Relaxed point defects in HfTi4N4 (I4/m)

Each is one defect in a periodic cell, named by the atoms that it adds and removes. Nearby atoms may have rearranged, and its site needn't be the most stable one. Unless it was free, the lattice is the bulk crystal's, which may come from another functional.

One interstitial He atom (HeHf8N32Ti32), relaxed in r2SCAN with the lattice free:
73
Lattice="-6.8478 6.8467 0 6.8422 6.8411 0.0054 -0.0061 6.8406 -8.4544" pbc="T T T"
N -0.717 15.772 -8.45
Ti 1.261 9.54 -8.443
Ti 2.688 12.428 -8.443
Ti -2.701 14.956 -8.44
Ti -1.271 17.842 -8.442
Hf -3.425 10.272 -6.603
Ti 2.153 7.591 -6.353
N -2.719 8.184 -6.357
Ti 0.744 11.537 -6.353
Ti -2.16 12.998 -6.36
N 1.325 16.411 -6.353
Ti -0.73 9.017 -6.344
N 1.329 9.565 -6.34
Hf 3.421 10.269 -6.327
N -1.337 10.984 -6.344
N 5.509 10.975 -6.331
Ti -6.12 11.543 -6.345
N -4.121 12.36 -6.347
N 2.716 12.359 -6.331
Ti 4.679 12.961 -6.335
Ti 2.154 14.421 -6.343
N -2.725 15.033 -6.337
Ti -0.735 15.854 -6.336
He -3.079 10.955 -4.844
N 0.71 4.759 -4.234
N -2.092 6.149 -4.226
Hf -0.015 6.854 -4.225
N 2.077 7.565 -4.223
Ti -2.706 8.12 -4.243
Ti 4.16 8.127 -4.223
N -0.71 8.938 -4.233
Ti -5.573 9.534 -4.243
Ti 1.278 9.529 -4.224
Ti -1.192 10.99 -4.192
Ti 5.585 10.996 -4.216
N 0.714 11.609 -4.223
Ti 2.689 12.427 -4.215
Ti -4.209 12.49 -4.195
N -2.1 12.974 -4.236
Hf -0.002 13.699 -4.218
N 2.087 14.401 -4.23
N -0.708 15.781 -4.222
N -1.333 4.13 -2.119
Ti 0.731 4.688 -2.113
N 2.718 5.508 -2.095
Ti -2.157 6.126 -2.115
Ti -4.686 7.579 -2.111
Ti 2.16 7.573 -2.105
N -2.724 8.186 -2.11
N 4.124 8.179 -2.11
Ti -0.736 9.007 -2.115
Ti 6.119 9 -2.114
N -5.513 9.571 -2.11
N 1.331 9.567 -2.107
Hf -3.431 10.262 -2.058
Hf 3.422 10.267 -2.07
N -1.34 10.971 -2.092
Ti 0.724 11.536 -2.101
N 2.719 12.359 -2.111
Ti -2.162 12.958 -2.119
Hf 0.002 0.007 -0.007
N -0.686 2.089 -0.01
Ti -1.255 4.157 -0.02
N 0.708 4.765 -0.001
Ti -4.16 5.597 -0.02
N 4.761 6.136 0.003
N -2.085 6.157 -0.013
Hf 0.001 6.85 -0.004
N 2.083 7.54 -0.002
N -4.762 7.562 0.001
Ti 4.161 8.097 -0.005
Ti 1.246 9.538 -0.005
N 0.689 11.613 0.001

One interstitial H atom (HHf8N32Ti32), relaxed in r2SCAN with the lattice free:
73
Lattice="-6.8319 6.8319 0 6.8319 6.8319 0 0 -6.8319 -8.4487" pbc="T T T"
N -0.713 -4.755 -8.43
Ti 1.251 -4.152 -8.441
Ti -4.155 -1.268 -8.441
N 4.737 -0.709 -8.43
N -4.758 0.695 -8.43
Ti 4.134 1.254 -8.441
Ti -1.272 4.138 -8.441
N 0.692 4.741 -8.43
Hf -0.011 6.825 -8.378
N -1.345 -2.721 -6.336
Ti 0.719 -2.164 -6.345
N 2.704 -1.341 -6.336
Ti -2.167 -0.737 -6.345
Ti -4.686 0.723 -6.318
Ti 2.146 0.723 -6.345
N -2.725 1.327 -6.336
N 4.107 1.327 -6.327
Ti -0.74 2.15 -6.345
Ti 6.092 2.15 -6.318
N -5.509 2.707 -6.327
N 1.323 2.707 -6.336
Hf -3.427 3.409 -6.331
Hf 3.405 3.409 -6.331
N -1.345 4.111 -6.327
Ti 0.719 4.668 -6.318
N 2.704 5.491 -6.327
Ti -2.167 6.095 -6.318
Hf -0.011 -0.007 -4.285
N 0.692 -2.091 -4.233
N -2.095 -0.709 -4.233
N 2.073 0.695 -4.233
Ti -2.698 1.254 -4.222
Ti 4.126 1.254 -4.211
N -0.713 2.077 -4.233
Ti -5.581 2.688 -4.211
Ti 1.251 2.68 -4.222
Ti -1.272 4.13 -4.211
Ti 5.56 4.138 -4.222
N 0.695 4.739 -4.212
Ti -4.155 5.564 -4.222
Ti 2.684 5.564 -4.211
N -2.096 6.12 -4.212
Hf -0.011 6.825 -4.202
N 2.075 7.53 -4.212
N -0.716 8.91 -4.212
H -0.011 -0.007 -2.107
Ti 2.104 0.711 -2.107
N -2.718 1.324 -2.107
Ti -0.728 2.108 -2.107
N 1.321 2.701 -2.107
Hf -3.427 3.409 -2.107
Hf 3.405 3.409 -2.107
N -1.343 4.099 -2.107
N 5.49 4.117 -2.107
Ti -6.125 4.71 -2.107
Ti 0.707 4.657 -2.107
N -4.135 5.494 -2.107
N 2.715 5.492 -2.107
Ti -2.178 6.107 -2.107
Ti 4.706 6.107 -2.107
Ti 2.157 7.543 -2.107
N -2.736 8.158 -2.107
Ti -0.729 8.993 -2.107
N 1.322 9.551 -2.107
Ti -1.272 4.13 -0.004
N 0.695 4.739 -0.002
Ti 2.684 5.564 -0.004
N -2.096 6.12 -0.002
Hf -0.011 6.825 -0.012
N 2.075 7.53 -0.002
Ti -2.706 8.086 -0.004
N -0.716 8.91 -0.002
Ti 1.251 9.52 -0.004

One interstitial F atom (FHf8N32Ti32), relaxed in r2SCAN with the lattice free:
73
Lattice="-6.8483 6.8483 0 6.8483 6.8483 0 0 -6.8483 -8.4482" pbc="T T T"
N -1.348 -2.73 -6.356
N 4.125 1.346 -6.356
N 1.353 2.721 -6.356
N 2.728 5.494 -6.356
Ti 0.74 -2.163 -6.326
N 2.725 -1.341 -6.332
Ti -2.157 -0.731 -6.345
Ti -4.687 0.733 -6.326
Ti 2.162 0.722 -6.345
N -2.72 1.332 -6.332
Ti -0.735 2.154 -6.326
Ti 6.124 2.155 -6.345
N -5.51 2.718 -6.332
Hf -3.422 3.42 -6.282
N -1.334 4.121 -6.332
Ti 0.729 4.685 -6.345
Ti -2.156 6.107 -6.326
Hf 3.427 3.42 -6.088
N 0.7 -2.085 -4.232
N -2.078 -0.702 -4.226
Hf 0.002 -0.004 -4.229
N 2.083 0.693 -4.226
Ti -2.689 1.256 -4.228
Ti 4.159 1.256 -4.23
N -0.695 2.076 -4.232
Ti -5.586 2.687 -4.228
Ti 1.263 2.687 -4.23
Ti -1.258 4.152 -4.228
Ti 5.59 4.152 -4.23
N 0.7 4.764 -4.226
Ti -4.154 5.583 -4.228
Ti 2.694 5.583 -4.23
N -2.078 6.146 -4.232
Hf 0.002 6.844 -4.229
N 2.083 7.541 -4.232
N -0.695 8.924 -4.226
Hf -3.422 3.42 -2.37
Hf 3.427 3.42 -2.176
Ti 2.161 0.733 -2.132
N -2.723 1.346 -2.102
Ti -0.724 2.155 -2.113
N 1.339 2.718 -2.126
N -1.348 4.119 -2.102
N 5.514 4.121 -2.126
Ti -6.119 4.685 -2.113
Ti 0.74 4.685 -2.132
N -4.121 5.494 -2.102
N 2.725 5.507 -2.126
Ti -2.157 6.117 -2.113
Ti 4.692 6.107 -2.132
Ti 2.162 7.57 -2.113
N -2.72 8.18 -2.126
Ti -0.735 9.002 -2.132
N 1.353 9.569 -2.102
N -0.73 2.098 -0.005
Ti 1.301 2.668 -0.005
F -3.422 3.42 -0.005
Ti -1.158 4.175 -0.005
N 0.733 4.758 -0.005
Ti 2.675 5.545 -0.005
Ti -4.177 5.683 -0.005
N -2.1 6.111 -0.005
N 4.765 6.113 -0.005
Hf -6.846 6.844 -0.005
Hf 0.002 6.844 -0.005
N -4.76 7.574 -0.005
N 2.105 7.576 -0.005
Ti 4.182 8.004 -0.005
Ti -2.67 8.143 -0.005
N -0.728 8.93 -0.005
Ti 1.163 9.513 -0.005
Ti -1.296 11.019 -0.005
N 0.735 11.589 -0.005

One interstitial C atom (CHf8N32Ti32), relaxed in r2SCAN with the lattice free:
73
Lattice="-6.8372 6.8372 0 6.8372 6.8372 0 0 -6.8372 -8.4563" pbc="T T T"
Ti 0.731 -2.161 -6.359
N 2.715 -1.333 -6.355
Ti -4.678 0.724 -6.359
N -2.71 1.324 -6.355
Ti -0.727 2.152 -6.359
N -5.506 2.708 -6.355
Hf -3.416 3.414 -6.354
N -1.326 4.12 -6.355
Ti -2.154 6.104 -6.359
N -1.325 -2.721 -6.33
Ti -2.151 -0.719 -6.335
Ti 2.155 0.711 -6.335
N 4.123 1.323 -6.33
Ti 6.125 2.149 -6.335
N 1.33 2.713 -6.33
Hf 3.421 3.414 -6.33
Ti 0.717 4.68 -6.335
N 2.719 5.505 -6.33
N 0.709 -2.088 -4.238
N -2.081 -0.711 -4.228
Hf 0.002 -0.004 -4.233
N 2.086 0.702 -4.228
Ti -2.683 1.253 -4.248
Ti 4.154 1.253 -4.218
N -0.704 2.079 -4.238
Ti -5.577 2.681 -4.248
Ti 1.26 2.681 -4.218
Ti -1.255 4.147 -4.248
Ti 5.582 4.147 -4.218
N 0.709 4.749 -4.228
Ti -4.149 5.575 -4.248
Ti 2.688 5.575 -4.218
N -2.081 6.126 -4.238
Hf 0.002 6.833 -4.233
N 2.086 7.539 -4.238
N -0.704 8.916 -4.228
Ti 2.159 0.724 -2.107
N -2.715 1.323 -2.136
Ti -0.713 2.149 -2.131
N 1.331 2.708 -2.111
Hf -3.416 3.414 -2.136
Hf 3.421 3.414 -2.112
N -1.325 4.116 -2.136
N 5.511 4.12 -2.111
Ti -6.12 4.68 -2.131
Ti 0.731 4.676 -2.107
N -4.118 5.505 -2.136
N 2.715 5.504 -2.111
Ti -2.151 6.118 -2.131
Ti 4.683 6.104 -2.107
Ti 2.155 7.548 -2.131
N -2.71 8.161 -2.111
Ti -0.727 8.989 -2.107
N 1.33 9.55 -2.136
N -0.698 2.08 -0.005
Ti 1.271 2.696 -0.005
C -3.416 3.414 -0.005
Ti -1.345 4.105 -0.005
N 0.697 4.757 -0.005
Ti -4.107 5.486 -0.005
Ti 2.702 5.564 -0.005
N -2.082 6.132 -0.005
N 4.764 6.138 -0.005
Hf -6.835 6.833 -0.005
Hf 0.002 6.833 -0.005
N -4.759 7.528 -0.005
N 2.087 7.533 -0.005
Ti -2.698 8.101 -0.005
Ti 4.112 8.18 -0.005
N -0.692 8.908 -0.005
Ti 1.349 9.561 -0.005
Ti -1.266 10.97 -0.005
N 0.703 11.585 -0.005

One interstitial B atom (BHf8N32Ti32), relaxed in r2SCAN with the lattice free:
73
Lattice="-6.8439 6.8439 0 6.8439 6.8439 0 0 -6.8439 -8.4604" pbc="T T T"
Ti 0.734 -2.162 -6.362
N 2.718 -1.334 -6.361
Ti -4.684 0.727 -6.362
N -2.714 1.325 -6.361
Ti -0.729 2.153 -6.362
N -5.512 2.712 -6.361
Hf -3.42 3.418 -6.37
N -1.327 4.123 -6.361
Ti -2.155 6.108 -6.362
N -1.323 -2.722 -6.325
Ti -2.155 -0.723 -6.338
Ti 2.16 0.714 -6.338
N 4.129 1.321 -6.325
Ti 6.128 2.153 -6.338
N 1.327 2.713 -6.325
Hf 3.424 3.418 -6.287
Ti 0.721 4.682 -6.338
N 2.72 5.515 -6.325
Ti -2.684 1.251 -4.257
Ti -5.586 2.682 -4.257
Ti -1.253 4.153 -4.257
Ti -4.155 5.584 -4.257
N 0.71 -2.091 -4.241
N -2.084 -0.712 -4.229
Hf 0.002 -0.004 -4.235
N 2.089 0.703 -4.229
Ti 4.16 1.251 -4.214
N -0.705 2.082 -4.241
Ti 1.258 2.682 -4.214
Ti 5.591 4.153 -4.214
N 0.71 4.753 -4.229
Ti 2.689 5.584 -4.214
N -2.084 6.132 -4.241
Hf 0.002 6.84 -4.235
N 2.089 7.547 -4.241
N -0.705 8.926 -4.229
Hf -3.42 3.418 -2.183
Ti 2.16 0.727 -2.109
N -2.715 1.321 -2.145
Ti -0.716 2.153 -2.132
N 1.332 2.712 -2.11
Hf 3.424 3.418 -2.1
N -1.323 4.122 -2.145
N 5.517 4.123 -2.11
Ti -6.123 4.682 -2.132
Ti 0.734 4.682 -2.109
N -4.124 5.515 -2.145
N 2.718 5.51 -2.11
Ti -2.155 6.121 -2.132
Ti 4.689 6.108 -2.109
Ti 2.16 7.558 -2.132
N -2.714 8.169 -2.11
Ti -0.729 8.997 -2.109
N 1.327 9.557 -2.145
N -0.69 2.081 -0.005
Ti 1.267 2.703 -0.005
B -3.42 3.418 -0.005
Ti -1.346 4.117 -0.005
N 0.701 4.765 -0.005
Ti -4.119 5.491 -0.005
Ti 2.71 5.575 -0.005
N -2.083 6.147 -0.005
N 4.772 6.141 -0.005
Hf -6.842 6.84 -0.005
Hf 0.002 6.84 -0.005
N -4.767 7.538 -0.005
N 2.088 7.532 -0.005
Ti -2.705 8.104 -0.005
Ti 4.124 8.188 -0.005
N -0.696 8.914 -0.005
Ti 1.351 9.562 -0.005
Ti -1.262 10.976 -0.005
N 0.695 11.598 -0.005

One interstitial O atom (Hf8N32OTi32), relaxed in r2SCAN with the lattice free:
73
Lattice="-6.8217 6.8227 0 6.825 6.8261 0 6.8234 0.0017 -8.4804" pbc="T T T"
Ti 8.015 2.709 -8.479
Ti 2.633 5.555 -8.477
Hf 6.765 6.833 -8.46
N 8.852 7.544 -8.479
N 6.058 8.915 -8.479
N 7.464 11.571 -8.478
Ti 10.873 8.112 -8.413
Ti 6.031 2.167 -6.369
N 5.429 4.124 -6.362
Ti 0.669 4.68 -6.364
Ti 7.493 4.682 -6.366
N 2.644 5.499 -6.36
N 9.467 5.501 -6.37
Ti 4.605 6.101 -6.363
Ti 2.084 7.56 -6.369
Ti 8.907 7.562 -6.361
N 4.052 8.163 -6.381
Ti 6.033 8.991 -6.36
N 1.269 9.542 -6.368
N 8.093 9.543 -6.362
Hf 3.346 10.249 -6.387
N 5.431 10.949 -6.367
Ti 4.607 12.925 -6.366
N 4.05 1.339 -6.349
Hf 3.345 3.425 -6.342
Ti 1.192 2.707 -4.251
N 7.462 4.747 -4.251
Hf -0.058 6.831 -4.27
N 2.029 7.542 -4.25
Ti 4.05 8.111 -4.316
N -0.765 8.913 -4.25
Ti 2.634 12.38 -4.253
Ti 4.074 1.258 -4.242
Ti 5.496 4.133 -4.249
N 0.637 4.746 -4.249
Ti 2.625 5.58 -4.228
N -2.144 6.121 -4.247
N 4.673 6.138 -4.244
Hf 6.753 6.835 -4.225
N 8.843 7.529 -4.246
N 6.042 8.915 -4.237
Ti 1.205 9.511 -4.244
Ti 5.492 10.966 -4.238
Ti 2.067 0.676 -2.125
N 1.28 2.712 -2.125
Hf 3.334 3.406 -2.125
N -1.403 4.113 -2.125
N 5.43 4.124 -2.125
Ti 0.666 4.73 -2.125
N 2.651 5.497 -2.125
Ti 4.66 6.049 -2.125
Ti -2.193 6.092 -2.125
N 6.739 6.845 -2.125
Ti 1.97 7.536 -2.125
O 4.058 8.144 -2.125
N -2.769 8.155 -2.125
Ti -0.792 8.963 -2.125
Ti 6.157 8.991 -2.125
N 1.276 9.539 -2.125
Hf 3.342 10.243 -2.125
Ti 0.645 11.535 -2.125
N 2.651 12.305 -2.125
N -0.783 2.089 -0.012
Ti -1.333 4.14 -0.011
N 0.637 4.746 0
Ti 2.625 5.58 -0.021
N -2.144 6.121 -0.002
N 4.673 6.138 -0.005
Hf 6.753 6.835 -0.024
N -4.804 7.525 -0.003
Ti -2.747 8.08 -0.007
Ti 1.205 9.511 -0.005
Ti -1.326 10.956 0
